Relaxed point defects in Cd2TeSe (P-4m2)

Each is one defect in a periodic cell, named by the atoms that it adds and removes. Nearby atoms may have rearranged, and its site needn't be the most stable one. Unless it was free, the lattice is the bulk crystal's, which may come from another functional.

Na in place of one Cd atom (Cd23NaSe12Te12, charge +1), relaxed in r2SCAN+rVV10:
48
Lattice="-4.4699 -8.9399 -6.2841 4.4699 -8.9399 6.2841 -8.9399 4.4699 6.2841" pbc="T T T"
Na -4.421 -6.742 -3.659
Se -7.034 -6.679 -3.128
Cd -2.18 -13.61 -1.781
Cd -6.823 -8.842 -1.67
Cd -2.139 -8.881 -1.619
Cd -6.897 -4.545 -1.623
Cd -2.249 -4.482 -1.544
Te -4.481 -8.861 -0.117
Te -4.577 -4.49 -0.025
Te -9.085 -4.426 0.074
Cd -4.34 -11.164 1.434
Cd -0.113 -6.719 1.493
Cd -4.435 -2.224 1.598
Cd -8.93 -6.695 1.666
Cd -4.537 -6.714 1.688
Cd -8.771 -2.166 1.677
Cd 0.023 -10.913 2.11
Cd 0.083 -2.491 2.102
Se -6.575 -11.208 2.887
Se -2.256 -6.71 3.061
Se -2.31 -11.224 3.169
Se -6.745 -6.768 3.177
Se -6.585 -2.219 3.16
Se -2.261 -2.163 3.151
Se 2.311 -11.158 3.293
Se -11.048 -6.73 3.304
Se -10.787 -2.181 3.331
Cd -6.698 -13.303 4.485
Cd -6.694 -9.103 4.471
Cd -2.209 -4.476 4.528
Cd -2.276 -8.914 4.57
Cd 2.23 -8.787 4.575
Cd -6.637 -4.485 4.554
Cd -6.677 0.021 4.59
Te -8.914 -12.614 6.176
Te -8.903 -9.766 6.174
Te -4.518 -8.935 6.231
Te -0.02 -8.915 6.232
Te -4.418 -4.511 6.221
Te 0.051 -4.526 6.165
Te -8.842 -4.648 6.306
Te -4.517 -0.009 6.336
Te -8.899 0.162 6.322
Cd -4.542 -6.716 7.911
Cd -0.224 -6.689 7.935
Cd -4.444 -2.297 7.902
Se -6.781 -2.284 9.181
Se -2.391 -6.67 9.462

Na in place of one Cd atom (Cd47NaSe24Te24, charge -1), relaxed in r2SCAN+rVV10:
96
Lattice="8.9399 0 -12.5682 4.4699 13.4098 -6.2841 8.9399 4.4699 12.5682" pbc="T T T"
Se 11.2 11.195 -15.717
Cd 11.179 8.97 -14.262
Cd 11.123 13.432 -14.242
Cd 15.714 13.433 -14.232
Te 8.939 0.097 -12.561
Te 8.939 4.377 -12.569
Te 8.959 8.922 -12.56
Te 13.416 8.937 -12.569
Te 13.415 13.413 -12.605
Te 8.918 13.387 -12.521
Cd 8.933 6.615 -10.958
Cd 13.376 6.691 -10.892
Cd 8.937 11.141 -10.866
Cd 13.409 11.192 -10.907
Cd 17.883 15.637 -10.878
Na 8.948 2.242 -10.561
Se 6.716 6.682 -9.432
Se 11.151 6.685 -9.43
Se 6.71 11.152 -9.411
Se 11.188 11.167 -9.426
Se 15.641 11.168 -9.427
Se 11.383 2.239 -9.345
Cd 6.64 4.443 -7.963
Cd 6.706 8.907 -7.973
Cd 11.165 8.915 -7.988
Cd 15.633 8.937 -7.961
Cd 11.162 13.409 -7.975
Cd 15.652 13.411 -7.976
Cd 11.233 4.455 -7.943
Cd 6.66 13.388 -7.943
Te 8.931 4.467 -6.322
Te 8.943 8.947 -6.283
Te 13.393 8.935 -6.285
Te 4.484 8.957 -6.271
Te 8.941 13.429 -6.293
Te 13.413 13.416 -6.298
Te 17.884 13.416 -6.289
Te 4.441 4.483 -6.233
Te 13.444 4.488 -6.233
Cd 4.484 11.266 -4.668
Cd 4.452 2.23 -4.583
Cd 8.929 2.237 -4.635
Cd 4.466 6.734 -4.586
Cd 8.937 6.69 -4.626
Cd 13.431 6.724 -4.56
Cd 8.928 11.198 -4.611
Cd 13.4 11.18 -4.615
Cd 17.879 11.182 -4.599
Cd 13.465 15.647 -4.608
Cd 17.913 15.662 -4.604
Se 6.709 2.236 -3.151
Se 11.161 2.23 -3.16
Se 15.63 11.19 -3.158
Se 2.238 2.236 -3.12
Se 6.715 6.715 -3.145
Se 11.162 6.706 -3.148
Se 15.641 6.707 -3.105
Se 6.7 11.196 -3.146
Se 11.168 11.181 -3.149
Se 20.11 11.2 -3.141
Se 11.262 15.649 -3.121
Se 15.682 15.649 -3.134
Cd 15.693 4.43 -1.667
Cd 2.188 4.497 -1.672
Cd 6.691 4.475 -1.693
Cd 11.178 4.463 -1.694
Cd 11.175 8.943 -1.688
Cd 6.7 8.964 -1.704
Cd 15.687 8.972 -1.665
Cd 11.202 13.406 -1.676
Cd 15.673 13.41 -1.678
Te 4.465 4.465 -0.014
Te 8.936 4.466 -0.014
Te 13.408 4.47 -0.022
Te 8.932 8.937 -0.006
Te 13.404 8.927 -0.016
Te 8.989 13.38 0.042
Te 13.435 13.392 0.009
Cd 4.564 2.247 1.703
Cd 8.887 6.7 1.674
Cd 13.318 6.696 1.685
Cd 8.957 11.147 1.712
Cd 13.421 11.143 1.686
Cd 13.422 15.627 1.696
Se 6.668 6.7 3.149
Se 11.177 15.616 3.142
Se 11.091 6.696 3.155
Se 15.441 6.701 3.205
Se 11.192 11.146 3.166
Cd 6.719 4.473 4.623
Cd 11.176 4.469 4.62
Cd 11.166 8.917 4.631
Cd 11.198 13.39 4.615
Te 8.946 4.469 6.316
Te 8.918 8.929 6.304
Cd 8.934 6.703 8.017

Ag in place of one Cd atom (AgCd47Se24Te24, charge -1), relaxed in r2SCAN+rVV10:
96
Lattice="8.9399 0 -12.5682 4.4699 13.4098 -6.2841 8.9399 4.4699 12.5682" pbc="T T T"
Se 11.182 11.188 -15.712
Cd 11.173 8.958 -14.263
Cd 15.654 13.442 -14.28
Cd 11.168 13.455 -14.274
Te 8.948 8.941 -12.565
Te 13.413 8.939 -12.573
Te 8.944 13.403 -12.554
Te 13.411 13.407 -12.576
Te 8.945 0.079 -12.538
Te 8.943 4.4 -12.545
Cd 8.938 6.647 -10.936
Cd 13.398 6.695 -10.896
Cd 8.94 11.169 -10.888
Cd 13.405 11.186 -10.899
Cd 17.881 15.644 -10.889
Ag 8.943 2.244 -10.825
Se 11.184 2.234 -9.437
Se 6.713 6.693 -9.429
Se 11.166 6.697 -9.434
Se 6.712 11.162 -9.429
Se 11.177 11.171 -9.426
Se 15.641 11.175 -9.431
Cd 6.694 4.432 -7.986
Cd 11.185 4.433 -7.992
Cd 6.704 8.922 -7.977
Cd 11.174 8.924 -7.98
Cd 15.643 8.939 -7.971
Cd 11.16 13.409 -7.968
Cd 15.642 13.412 -7.971
Cd 6.658 13.39 -7.944
Te 4.47 4.477 -6.267
Te 8.941 4.471 -6.292
Te 13.411 4.482 -6.275
Te 4.479 8.94 -6.28
Te 8.943 8.934 -6.286
Te 13.408 8.932 -6.288
Te 8.941 13.414 -6.292
Te 13.405 13.408 -6.289
Te 17.881 13.413 -6.291
Cd 4.463 11.237 -4.654
Cd 4.455 2.234 -4.591
Cd 8.933 2.236 -4.615
Cd 4.471 6.714 -4.603
Cd 8.943 6.69 -4.611
Cd 13.427 6.703 -4.586
Cd 8.931 11.18 -4.61
Cd 13.407 11.17 -4.607
Cd 17.884 11.179 -4.6
Cd 13.414 15.647 -4.605
Cd 17.891 15.659 -4.604
Se 6.694 11.179 -3.152
Se 15.638 11.182 -3.155
Se 2.238 2.234 -3.127
Se 6.704 2.236 -3.143
Se 11.17 2.235 -3.148
Se 2.24 6.718 -3.148
Se 6.71 6.704 -3.145
Se 11.175 6.702 -3.146
Se 15.647 6.704 -3.13
Se 11.171 11.17 -3.147
Se 11.189 15.645 -3.146
Se 15.649 15.649 -3.145
Cd 2.186 4.488 -1.663
Cd 6.693 4.472 -1.679
Cd 11.187 4.469 -1.681
Cd 15.703 4.451 -1.663
Cd 11.191 8.934 -1.681
Cd 6.703 8.951 -1.701
Cd 15.701 8.955 -1.666
Cd 11.174 13.408 -1.687
Cd 15.66 13.411 -1.684
Te 4.469 4.463 -0.009
Te 8.941 4.471 -0.007
Te 13.412 4.473 -0.013
Te 8.939 8.939 -0.012
Te 13.418 8.926 -0.014
Te 8.941 13.397 0.007
Te 13.415 13.399 -0.007
Cd 4.45 2.236 1.709
Cd 8.936 6.707 1.677
Cd 13.429 6.698 1.709
Cd 8.943 11.169 1.681
Cd 13.422 11.152 1.677
Cd 13.416 15.637 1.683
Se 6.698 6.704 3.136
Se 11.16 6.703 3.137
Se 15.635 6.708 3.13
Se 11.179 11.165 3.14
Se 11.173 15.633 3.134
Cd 6.703 4.469 4.602
Cd 11.187 4.472 4.606
Cd 11.185 8.932 4.607
Cd 11.191 13.403 4.601
Te 8.943 4.47 6.285
Te 8.937 8.937 6.284
Cd 8.943 6.703 7.988

Ag in place of one Cd atom (AgCd47Se24Te24, charge +1), relaxed in r2SCAN+rVV10:
96
Lattice="8.9399 0 -12.5682 4.4699 13.4098 -6.2841 8.9399 4.4699 12.5682" pbc="T T T"
Se 11.172 11.199 -15.702
Cd 15.659 13.442 -14.257
Cd 11.185 13.464 -14.268
Cd 11.181 8.951 -14.249
Te 8.943 0.087 -12.555
Te 8.942 8.887 -12.56
Te 13.411 8.945 -12.564
Te 8.947 13.394 -12.569
Te 13.41 13.418 -12.573
Te 8.927 4.383 -12.54
Cd 8.938 6.63 -10.862
Cd 13.408 6.698 -10.876
Cd 8.942 11.149 -10.875
Cd 13.409 11.182 -10.878
Cd 17.879 15.648 -10.875
Ag 8.932 2.23 -10.843
Se 11.155 2.24 -9.446
Se 6.698 6.7 -9.416
Se 11.172 6.689 -9.415
Se 6.704 11.164 -9.426
Se 11.173 11.173 -9.418
Se 15.643 11.182 -9.423
Cd 11.176 4.431 -7.965
Cd 6.698 4.451 -7.963
Cd 6.706 8.932 -7.956
Cd 11.174 8.93 -7.964
Cd 15.636 8.945 -7.97
Cd 6.694 13.396 -7.96
Cd 11.17 13.408 -7.954
Cd 15.637 13.414 -7.963
Te 4.461 4.49 -6.266
Te 8.932 4.472 -6.277
Te 13.406 4.472 -6.274
Te 8.939 8.937 -6.273
Te 13.405 8.939 -6.28
Te 4.465 8.992 -6.259
Te 8.936 13.42 -6.275
Te 13.406 13.408 -6.27
Te 17.878 13.416 -6.279
Cd 4.473 2.233 -4.595
Cd 8.939 2.237 -4.589
Cd 4.471 6.723 -4.584
Cd 8.941 6.698 -4.591
Cd 13.399 6.704 -4.6
Cd 4.475 11.247 -4.581
Cd 8.942 11.18 -4.597
Cd 13.405 11.17 -4.595
Cd 17.873 11.179 -4.603
Cd 13.409 15.644 -4.593
Cd 17.876 15.655 -4.599
Se 6.701 2.234 -3.131
Se 11.174 2.238 -3.133
Se 6.703 6.707 -3.129
Se 11.171 6.702 -3.133
Se 15.635 6.705 -3.148
Se 6.706 11.191 -3.131
Se 11.173 11.171 -3.134
Se 15.646 11.171 -3.132
Se 20.101 11.174 -3.127
Se 11.183 15.645 -3.132
Se 15.647 15.641 -3.132
Cd 2.229 4.454 -1.675
Cd 6.705 4.467 -1.669
Cd 11.176 4.47 -1.674
Cd 15.661 4.476 -1.676
Cd 6.713 8.945 -1.678
Cd 11.181 8.935 -1.678
Cd 15.652 8.933 -1.679
Cd 11.171 13.408 -1.681
Cd 15.641 13.407 -1.676
Te 4.465 4.467 0.01
Te 8.94 4.471 0.01
Te 13.412 4.476 0.004
Te 8.946 8.945 0.006
Te 13.41 8.931 0.001
Te 8.945 13.412 0.012
Te 13.406 13.403 0.004
Cd 4.457 2.232 1.728
Cd 8.936 6.706 1.688
Cd 13.411 6.705 1.712
Cd 8.941 11.177 1.691
Cd 13.409 11.162 1.682
Cd 13.405 15.64 1.687
Se 6.702 6.708 3.147
Se 15.647 6.741 3.115
Se 11.18 11.183 3.149
Se 11.165 6.709 3.151
Se 11.176 15.648 3.153
Cd 6.697 4.471 4.604
Cd 11.171 4.471 4.604
Cd 11.173 8.947 4.604
Cd 11.178 13.415 4.608
Te 8.937 4.465 6.288
Te 8.934 8.946 6.286
Cd 8.933 6.705 7.966
Se 11.172 6.696 9.423

Ag in place of one Cd atom (AgCd47Se24Te24, atomic moments summing to 0.7 μB), relaxed in r2SCAN+rVV10:
96
Lattice="8.9399 0 -12.5682 4.4699 13.4098 -6.2841 8.9399 4.4699 12.5682" pbc="T T T"
Se 11.172 11.199 -15.7
Cd 15.657 13.447 -14.257
Cd 11.177 13.464 -14.26
Cd 11.183 8.954 -14.249
Te 8.946 0.102 -12.563
Te 8.945 8.885 -12.56
Te 13.415 8.943 -12.562
Te 8.943 13.391 -12.558
Te 13.413 13.413 -12.569
Te 8.938 4.37 -12.545
Cd 8.941 6.63 -10.865
Cd 13.408 6.699 -10.881
Cd 8.942 11.15 -10.875
Cd 13.409 11.185 -10.882
Cd 17.881 15.648 -10.876
Ag 8.931 2.23 -10.827
Se 11.17 2.243 -9.439
Se 6.699 6.695 -9.415
Se 11.177 6.688 -9.414
Se 6.703 11.161 -9.424
Se 11.176 11.169 -9.417
Se 15.644 11.178 -9.422
Cd 6.696 4.446 -7.959
Cd 11.183 4.431 -7.961
Cd 6.706 8.929 -7.957
Cd 11.175 8.928 -7.964
Cd 15.639 8.941 -7.968
Cd 6.694 13.395 -7.959
Cd 11.169 13.407 -7.956
Cd 15.639 13.412 -7.965
Te 4.462 4.49 -6.26
Te 8.939 4.473 -6.277
Te 13.414 4.476 -6.267
Te 8.941 8.936 -6.275
Te 13.408 8.935 -6.278
Te 4.469 8.991 -6.258
Te 8.941 13.418 -6.279
Te 13.41 13.405 -6.274
Te 17.879 13.414 -6.281
Cd 4.47 2.234 -4.592
Cd 8.939 2.238 -4.597
Cd 4.472 6.724 -4.586
Cd 8.943 6.696 -4.596
Cd 13.41 6.703 -4.591
Cd 8.941 11.182 -4.6
Cd 13.408 11.168 -4.595
Cd 17.875 11.177 -4.605
Cd 4.474 11.256 -4.588
Cd 13.409 15.645 -4.596
Cd 17.878 15.656 -4.601
Se 2.233 2.227 -3.142
Se 6.705 2.234 -3.132
Se 11.174 2.236 -3.136
Se 6.707 6.708 -3.132
Se 11.174 6.702 -3.134
Se 15.643 6.703 -3.141
Se 6.708 11.19 -3.13
Se 11.175 11.171 -3.136
Se 15.648 11.169 -3.132
Se 20.104 11.179 -3.13
Se 11.184 15.645 -3.138
Se 15.647 15.642 -3.134
Cd 2.232 4.461 -1.678
Cd 6.704 4.47 -1.671
Cd 11.18 4.469 -1.675
Cd 15.667 4.468 -1.674
Cd 6.713 8.947 -1.679
Cd 11.184 8.936 -1.677
Cd 15.656 8.933 -1.673
Cd 11.17 13.41 -1.683
Cd 15.644 13.408 -1.677
Te 4.47 4.468 0.006
Te 8.943 4.47 0.006
Te 13.412 4.471 -0.001
Te 8.947 8.943 0.005
Te 13.411 8.928 0.003
Te 8.947 13.408 0.015
Te 13.407 13.401 0.002
Cd 4.454 2.236 1.717
Cd 8.935 6.706 1.686
Cd 13.414 6.699 1.71
Cd 8.943 11.175 1.691
Cd 13.41 11.161 1.681
Cd 13.408 15.639 1.684
Se 6.701 6.705 3.146
Se 11.163 6.705 3.148
Se 15.639 6.734 3.126
Se 11.181 11.176 3.151
Se 11.179 15.643 3.151
Cd 6.698 4.468 4.605
Cd 11.173 4.471 4.607
Cd 11.177 8.939 4.608
Cd 11.181 13.411 4.609
Te 8.936 4.466 6.288
Te 8.936 8.941 6.286
Cd 8.937 6.703 7.969

As in place of one Se atom (AsCd48Se23Te24, charge -1), relaxed in r2SCAN+rVV10:
96
Lattice="8.9399 0 -12.5682 4.4699 13.4098 -6.2841 8.9399 4.4699 12.5682" pbc="T T T"
Se 11.191 11.181 -15.706
Cd 15.644 13.494 -14.308
Cd 11.18 8.942 -14.249
Cd 11.209 13.429 -14.246
Te 8.944 8.933 -12.559
Te 13.411 8.924 -12.557
Te 8.951 13.408 -12.569
Te 13.427 13.383 -12.554
Cd 8.965 6.676 -10.883
Cd 13.385 6.667 -10.888
Cd 8.94 11.174 -10.881
Cd 13.403 11.167 -10.884
Cd 17.876 15.647 -10.917
Cd 9.037 2.234 -10.821
As 11.177 2.23 -9.418
Se 6.717 6.696 -9.423
Se 11.176 6.706 -9.4
Se 6.704 11.176 -9.423
Se 11.172 11.168 -9.423
Se 15.644 11.167 -9.42
Cd 6.739 4.445 -7.966
Cd 11.174 4.375 -8.024
Cd 6.71 8.936 -7.967
Cd 11.17 8.934 -7.97
Cd 15.638 8.929 -7.965
Cd 11.175 13.41 -7.978
Cd 15.646 13.414 -7.975
Cd 6.707 13.408 -7.94
Te 4.486 4.469 -6.282
Te 8.955 4.495 -6.271
Te 13.391 4.493 -6.266
Te 4.476 8.948 -6.275
Te 13.405 8.949 -6.276
Te 8.942 8.954 -6.276
Te 8.963 13.432 -6.301
Te 13.414 13.42 -6.288
Te 17.883 13.411 -6.284
Cd 4.474 2.233 -4.595
Cd 8.942 2.236 -4.637
Cd 4.471 6.706 -4.6
Cd 8.934 6.713 -4.602
Cd 13.409 6.708 -4.592
Cd 4.498 11.207 -4.6
Cd 8.919 11.212 -4.607
Cd 13.399 11.188 -4.598
Cd 17.882 11.177 -4.593
Cd 13.406 15.649 -4.589
Cd 17.894 15.649 -4.592
Se 6.718 2.235 -3.151
Se 11.173 2.236 -3.154
Se 2.239 2.234 -3.133
Se 2.236 6.702 -3.138
Se 6.704 6.711 -3.142
Se 11.17 6.719 -3.134
Se 15.646 6.714 -3.136
Se 6.709 11.168 -3.117
Se 11.163 11.193 -3.141
Se 15.638 11.188 -3.146
Se 15.654 15.646 -3.14
Cd 2.24 4.469 -1.654
Cd 6.705 4.471 -1.696
Cd 11.175 4.469 -1.692
Cd 15.651 4.463 -1.693
Cd 6.699 8.94 -1.681
Cd 11.165 8.958 -1.681
Cd 15.653 8.951 -1.681
Cd 11.142 13.439 -1.677
Cd 15.649 13.414 -1.671
Te 4.495 4.449 -0.015
Te 8.943 4.468 -0.004
Te 13.409 4.471 -0.003
Te 17.861 4.484 -0.014
Te 8.934 8.936 0.015
Te 13.404 8.945 0
Te 17.866 8.926 -0.009
Te 8.922 13.389 0.017
Te 13.402 13.41 -0.003
Cd 4.372 2.237 1.742
Cd 8.926 6.697 1.692
Cd 13.41 6.706 1.692
Cd 8.948 11.18 1.695
Cd 13.421 11.18 1.691
Cd 13.409 15.646 1.687
Se 6.706 2.24 3.122
Se 6.689 6.694 3.146
Se 11.165 6.702 3.146
Se 15.641 6.702 3.123
Se 11.165 15.638 3.131
Se 11.187 11.17 3.157
Cd 6.671 4.449 4.61
Cd 11.179 4.468 4.612
Cd 11.189 8.935 4.613
Cd 11.187 13.416 4.603
Te 8.932 4.472 6.282
Te 8.94 8.939 6.288
Cd 8.945 6.701 7.978

Tl in place of one Cd atom (Cd23Se12Te12Tl, charge +1), loosely relaxed in r2SCAN+rVV10:
48
Lattice="-4.4699 -8.9399 -6.2841 4.4699 -8.9399 6.2841 -8.9399 4.4699 6.2841" pbc="T T T"
Se -6.689 -6.701 -3.127
Se -2.246 -6.71 -3.122
Cd -2.275 -13.44 -1.707
Cd -6.694 -8.977 -1.668
Cd -2.243 -8.994 -1.661
Cd -6.695 -4.423 -1.658
Cd -2.245 -4.429 -1.664
Te -4.466 -13.408 0.006
Te -4.469 -8.936 0.003
Te -8.943 -4.475 0.001
Te -4.467 -4.478 0.008
Tl 0.006 -15.639 1.613
Cd -4.472 -11.171 1.678
Cd -0.002 -11.122 1.735
Cd -8.932 -6.717 1.675
Cd -4.472 -6.709 1.696
Cd -0.022 -6.705 1.674
Cd -0.013 -2.283 1.732
Cd -8.93 -2.238 1.669
Cd -4.481 -2.241 1.686
Se -6.714 -11.173 3.127
Se -2.244 -11.163 3.146
Se -11.166 -6.724 3.137
Se -6.713 -6.712 3.143
Se -2.236 -6.707 3.143
Se -6.716 -2.24 3.14
Se -2.248 -2.246 3.146
Cd -6.663 -13.396 4.566
Cd -6.654 -8.952 4.574
Cd -2.236 -8.928 4.61
Cd 2.194 -8.909 4.578
Cd -6.697 -4.474 4.594
Cd -2.235 -4.483 4.609
Cd -6.704 -0.004 4.588
Te -8.935 -8.886 6.261
Te -4.47 -8.94 6.296
Te 0.003 -8.944 6.291
Te -8.935 -4.472 6.275
Te -4.471 -4.472 6.278
Te -8.938 0.003 6.275
Te -4.473 0.007 6.266
Te -8.938 4.424 6.264
Cd -4.467 -2.232 7.937
Cd -4.459 -6.694 7.958
Cd -0.007 -6.706 7.952
Se -6.69 -6.689 9.429
Se -2.23 -6.701 9.424
Se -6.704 -2.235 9.395

Tl in place of one Cd atom (Cd47Se24Te24Tl, charge -1), relaxed in r2SCAN+rVV10:
96
Lattice="8.9399 0 -12.5682 4.4699 13.4098 -6.2841 8.9399 4.4699 12.5682" pbc="T T T"
Cd 11.146 8.981 -14.243
Cd 11.077 13.351 -14.229
Te 13.412 13.417 -12.656
Te 13.406 8.927 -12.588
Te 8.924 9.024 -12.533
Te 8.914 0.415 -12.329
Cd 8.907 6.68 -11.002
Cd 13.318 6.682 -10.913
Cd 13.401 11.198 -10.946
Cd 8.838 11.206 -10.766
Cd 17.913 15.674 -10.847
Tl 8.903 2.93 -10.156
Se 11.184 11.147 -9.463
Se 11.105 6.643 -9.447
Se 15.625 11.168 -9.448
Se 11.672 2.146 -9.318
Se 6.626 11.213 -9.311
Cd 6.558 4.397 -7.956
Cd 11.267 4.387 -7.979
Cd 6.679 8.882 -7.995
Cd 11.153 8.894 -8.014
Cd 15.606 8.95 -7.967
Cd 11.159 13.405 -8.047
Cd 15.641 13.413 -8.007
Cd 6.54 13.47 -7.831
Te 8.92 4.457 -6.395
Te 8.943 13.398 -6.352
Te 8.925 8.945 -6.315
Te 13.364 8.954 -6.292
Te 4.469 9.088 -6.285
Te 17.857 13.419 -6.304
Te 13.389 13.459 -6.35
Te 13.441 4.496 -6.234
Cd 8.916 2.244 -4.679
Cd 8.936 6.682 -4.678
Cd 13.341 11.236 -4.665
Cd 4.472 11.411 -4.686
Cd 4.435 2.263 -4.613
Cd 13.415 6.737 -4.577
Cd 4.463 6.863 -4.604
Cd 8.92 11.194 -4.628
Cd 17.838 11.201 -4.587
Cd 13.54 15.67 -4.638
Cd 17.904 15.672 -4.632
Se 6.7 2.25 -3.193
Se 11.143 2.231 -3.198
Se 6.718 6.721 -3.183
Se 11.143 6.727 -3.174
Se 6.691 11.186 -3.173
Se 11.141 11.211 -3.151
Se 15.559 11.259 -3.195
Se 20.101 11.258 -3.176
Se 20.127 15.645 -3.182
Se 15.628 6.712 -3.125
Se 11.37 15.656 -3.115
Se 15.708 15.675 -3.124
Cd 2.269 4.509 -1.785
Cd 11.15 4.469 -1.753
Cd 15.578 9 -1.763
Cd 6.69 4.483 -1.726
Cd 6.689 8.958 -1.73
Cd 11.144 8.965 -1.703
Cd 11.178 13.432 -1.663
Cd 15.644 13.433 -1.661
Cd 15.762 4.529 -1.553
Cd 6.82 13.373 -1.648
Te 17.869 9.03 -0.233
Te 13.371 4.463 -0.067
Te 4.47 4.452 -0.037
Te 8.927 4.487 -0.041
Te 13.37 8.926 -0.021
Te 8.905 8.955 -0.016
Te 13.413 13.417 0.035
Te 9.009 13.391 0.102
Te 17.82 17.859 0.073
Cd 4.758 2.196 1.617
Cd 8.769 6.711 1.65
Cd 13.085 6.663 1.629
Cd 8.969 11.138 1.738
Cd 13.407 11.153 1.679
Cd 13.381 15.65 1.722
Se 15.646 11.116 3.125
Se 6.588 6.701 3.156
Se 10.936 6.718 3.179
Se 11.195 11.16 3.188
Se 11.183 15.71 3.223
Se 15.086 6.62 3.29
Cd 6.706 4.475 4.62
Cd 11.153 4.494 4.628
Cd 11.167 13.422 4.607
Cd 11.139 8.929 4.651
Te 8.923 4.471 6.321
Te 8.882 8.955 6.307
Te 13.335 9.033 6.371
Cd 8.915 6.716 7.988
Se 11.153 6.691 9.425

Tl in place of one Cd atom (Cd47Se24Te24Tl, atomic moments summing to 0.7 μB), relaxed in r2SCAN+rVV10:
96
Lattice="8.9399 0 -12.5682 4.4699 13.4098 -6.2841 8.9399 4.4699 12.5682" pbc="T T T"
Se 11.178 11.182 -15.707
Cd 11.173 8.947 -14.25
Cd 11.14 13.384 -14.21
Cd 15.679 13.376 -14.209
Te 8.947 8.939 -12.565
Te 13.405 8.936 -12.565
Te 13.408 13.408 -12.58
Cd 8.926 6.698 -10.884
Cd 13.389 6.699 -10.884
Cd 8.945 11.155 -10.875
Cd 13.406 11.174 -10.885
Cd 17.871 15.635 -10.882
Tl 8.922 2.245 -10.778
Se 11.157 6.696 -9.425
Se 6.711 11.157 -9.43
Se 11.177 11.174 -9.42
Se 15.639 11.172 -9.425
Se 11.376 2.231 -9.315
Cd 6.7 8.936 -7.961
Cd 11.165 8.935 -7.972
Cd 15.633 8.939 -7.967
Cd 6.737 13.401 -7.996
Cd 11.17 13.411 -7.966
Cd 15.643 13.409 -7.971
Cd 6.66 4.502 -7.922
Cd 11.198 4.492 -7.925
Te 8.929 4.469 -6.291
Te 4.472 8.944 -6.278
Te 8.935 8.945 -6.282
Te 13.397 8.94 -6.288
Te 8.937 13.427 -6.281
Te 13.408 13.415 -6.292
Te 17.879 13.412 -6.289
Te 13.43 4.482 -6.249
Cd 4.476 2.233 -4.599
Cd 8.934 2.233 -4.61
Cd 4.47 6.729 -4.59
Cd 8.932 6.707 -4.603
Cd 13.397 6.72 -4.592
Cd 4.47 11.187 -4.595
Cd 8.934 11.189 -4.607
Cd 13.391 11.182 -4.614
Cd 17.874 11.182 -4.599
Cd 13.449 15.644 -4.607
Cd 17.891 15.646 -4.604
Se 15.624 11.189 -3.164
Se 2.238 2.234 -3.147
Se 6.706 2.235 -3.143
Se 11.165 2.232 -3.148
Se 6.704 6.706 -3.138
Se 11.163 6.706 -3.14
Se 15.638 6.705 -3.147
Se 6.702 11.177 -3.141
Se 11.165 11.176 -3.145
Se 20.114 11.196 -3.149
Se 11.247 15.644 -3.122
Se 15.668 15.643 -3.136
Cd 2.268 4.478 -1.719
Cd 6.704 4.469 -1.685
Cd 11.169 4.467 -1.689
Cd 15.615 4.457 -1.716
Cd 6.698 8.94 -1.682
Cd 11.167 8.942 -1.685
Cd 15.61 8.948 -1.719
Cd 11.189 13.401 -1.678
Cd 15.657 13.406 -1.683
Te 17.877 9.005 -0.091
Te 4.469 4.466 0
Te 8.938 4.467 -0.004
Te 13.406 4.468 -0.005
Te 8.933 8.937 -0.001
Te 13.404 8.931 -0.003
Te 8.971 13.382 0.034
Te 13.425 13.395 0.002
Te 17.852 17.861 0.034
Cd 4.567 2.245 1.692
Cd 8.894 6.701 1.676
Cd 13.303 6.698 1.674
Cd 8.945 11.153 1.705
Cd 13.407 11.159 1.684
Cd 13.412 15.63 1.688
Se 6.675 6.702 3.149
Se 15.639 11.17 3.147
Se 11.167 15.621 3.133
Se 11.098 6.7 3.157
Se 11.183 11.162 3.155
Se 15.419 6.707 3.259
Cd 6.711 4.474 4.611
Cd 11.169 4.463 4.607
Cd 11.159 8.933 4.612
Cd 11.181 13.399 4.608
Te 13.41 17.823 6.205
Te 8.941 4.463 6.301
Te 8.921 8.943 6.292
Te 13.374 8.958 6.325
Cd 8.939 6.706 7.97

P in place of one Se atom (Cd24PSe11Te12, charge +1), relaxed in r2SCAN+rVV10:
48
Lattice="-4.4699 -8.9399 -6.2841 4.4699 -8.9399 6.2841 -8.9399 4.4699 6.2841" pbc="T T T"
Cd -4.696 -7.237 -4.12
Se -6.93 -6.733 -2.96
Cd -2.609 -13.493 -2.031
Cd -2.328 -4.357 -1.893
Cd -6.849 -9.063 -1.659
Cd -6.696 -4.414 -1.612
Cd -2.321 -9.607 -1.351
Te -0.118 -4.567 -0.14
Te -4.572 -8.892 -0.003
Te -13.371 -4.503 0.045
Te -4.426 -4.467 -0.009
Te -4.39 -13.384 0.052
Te -8.922 -4.388 0.073
Cd -0.044 -6.774 1.55
Cd -0.164 -2.358 1.547
Cd -8.816 -6.684 1.627
Cd -9.129 -2.056 1.617
Cd -4.481 -11.108 1.732
Cd -4.422 -6.651 1.72
Cd -4.568 -2.265 1.695
Cd 0.164 -11.186 1.768
P -11.49 -1.501 2.457
Se -11.204 -6.787 2.955
Se -2.175 -11.215 3.071
Se -2.168 -6.693 3.118
Se -2.289 -2.297 3.13
Se -6.842 -2.204 3.079
Se -6.686 -11.146 3.21
Se -6.673 -6.742 3.171
Cd -2.069 -8.977 4.473
Cd -6.668 -4.425 4.499
Cd -2.192 -4.495 4.645
Cd -6.764 0.007 4.561
Cd -6.646 -13.392 4.656
Cd -6.539 -8.921 4.704
Cd 2.255 -8.787 4.738
Te -4.217 -8.808 6.214
Te -8.907 -4.598 6.208
Te -4.471 -4.419 6.239
Te 0.014 -8.945 6.331
Te -4.576 -0.004 6.31
Te -8.363 -9.247 6.885
Cd -0.088 -6.727 7.981
Cd -4.461 -6.633 7.951
Cd -4.379 -2.227 7.963
Se -6.708 -2.303 9.305
Se -2.27 -6.653 9.464
Se -6.599 -6.455 9.499
